Relaxed surfaces of HfZr4C4 (C2/m)

Miller indices refer to the conventional cell with roughly a = 11.0 Å, b = 3.3 Å, c = 8.2 Å, beta = 119.5°. A slab's termination, or an adsorbate's site, needn't be the most stable one. Unless it was free, the lattice is the bulk crystal's, which may come from another functional.

A (101) slab (20 C, 5 Hf and 20 Zr atoms), relaxed in r2SCAN:
45
Lattice="3.3359 0 0 0 16.6324 0 0 0 24.505" pbc="T T F"
C 1.668 1.702 7.543
Zr 0 0.247 7.637
C 1.668 5.085 7.617
C 1.668 8.371 7.593
Zr 0 9.918 7.571
C 1.668 11.673 7.597
Zr 0 13.137 7.648
Zr 0 3.456 7.652
Hf 0 6.702 7.703
C 0 0.056 9.845
Hf 1.668 1.736 9.908
C 0 3.385 9.888
Zr 1.668 5.016 9.885
C 0 6.736 9.924
C 0 13.289 9.866
Zr 1.668 15.024 9.931
Zr 1.668 8.259 9.956
Zr 1.668 11.765 9.977
Zr 0 0.016 12.131
C 1.668 1.729 12.224
Zr 0 3.234 12.222
C 1.668 15.009 12.205
Zr 0 6.843 12.283
C 1.668 8.348 12.281
C 1.668 11.7 12.3
Hf 0 13.355 12.252
Zr 0 10.061 12.374
Zr 1.668 1.817 14.549
Zr 1.668 14.944 14.528
C 0 3.341 14.581
Zr 1.668 5.061 14.62
C 0 6.692 14.617
Hf 1.668 8.341 14.597
Zr 1.668 11.686 14.574
C 0 13.42 14.639
C 0 10.02 14.66
Hf 0 3.375 16.802
Zr 0 0.159 16.934
C 1.668 1.706 16.912
C 1.668 4.992 16.888
Zr 0 6.62 16.853
Zr 0 9.83 16.868
Zr 0 13.572 16.857
C 1.668 15.037 16.908
C 1.668 8.375 16.962

A (31-2) slab (20 C, 5 Hf and 20 Zr atoms), relaxed in r2SCAN:
45
Lattice="7.4216 0 0 -0.0454 7.4365 0 0 0 24.6175" pbc="T T F"
Zr 2.846 6.097 7.509
C 2.214 0.727 7.615
C 6.689 2.247 7.609
C 0.697 5.228 7.613
C 5.116 6.72 7.617
Zr 4.512 1.395 7.701
Zr 1.35 2.973 7.686
Zr 5.982 4.518 7.715
Hf 7.402 0.021 7.754
C 7.419 0.026 9.944
Zr 2.19 0.834 9.886
C 4.43 1.499 9.928
C 1.474 3.004 9.928
C 5.921 4.486 9.936
Hf 6.663 2.244 9.986
Zr 3.745 3.638 10.017
Zr 0.66 5.223 9.972
Zr 5.205 6.715 9.998
Zr 1.434 3.076 12.2
Zr 7.368 0.009 12.301
Zr 4.522 1.515 12.316
C 6.674 2.255 12.297
C 3.685 3.741 12.291
Hf 5.922 4.48 12.309
C 0.738 5.219 12.327
C 5.17 6.706 12.32
Zr 2.988 5.885 12.418
Zr 6.639 2.245 14.619
Zr 3.763 3.737 14.645
Zr 0.678 5.322 14.6
Hf 5.181 6.716 14.632
C 0.039 0.024 14.689
Zr 2.278 0.69 14.732
C 4.47 1.498 14.673
C 5.923 4.474 14.682
C 2.949 5.956 14.69
Zr 7.378 0.128 16.916
Hf 4.487 1.503 16.864
Zr 5.862 4.442 16.903
Zr 3.072 5.987 16.931
C 2.255 0.797 17.003
C 6.728 2.24 17
C 3.726 3.732 17.005
C 5.155 6.713 17.009
Zr 1.577 2.863 17.108

A (201) slab (16 C, 4 Hf and 16 Zr atoms), relaxed in r2SCAN:
36
Lattice="3.3359 0 0 1.6679 11.888 0 0 0 27.4439" pbc="T T F"
Zr 1.668 9.356 7.598
C 3.336 7.942 7.842
Zr 1.668 6.21 8.214
C 3.336 4.702 8.498
Hf 1.668 3.104 8.937
C 3.336 1.505 9.165
Zr 3.336 11.796 9.445
C 1.668 10.015 9.7
Zr 3.336 8.533 10.138
Zr 3.336 5.055 10.847
C 1.668 3.552 11.123
Zr 3.336 1.851 11.389
C 1.668 0.247 11.701
Hf 1.668 10.524 12.039
C 3.336 8.892 12.408
Zr 1.668 7.302 12.821
C 3.336 5.613 13.094
Zr 1.668 4.145 13.422
Zr 1.668 0.592 14.022
C 1.668 11.012 14.35
Zr 3.336 9.323 14.623
C 1.668 7.734 15.036
Hf 3.336 6.102 15.405
C 1.668 4.49 15.743
Zr 3.336 2.886 16.055
C 1.668 1.185 16.321
Zr 1.668 11.571 16.597
Zr 1.668 8.092 17.306
C 3.336 6.61 17.744
Zr 1.668 4.829 17.998
C 3.336 3.232 18.279
Hf 1.668 1.634 18.507
C 3.336 0.035 18.946
Zr 3.335 10.415 19.23
C 1.668 8.683 19.602
Zr 3.336 7.269 19.846
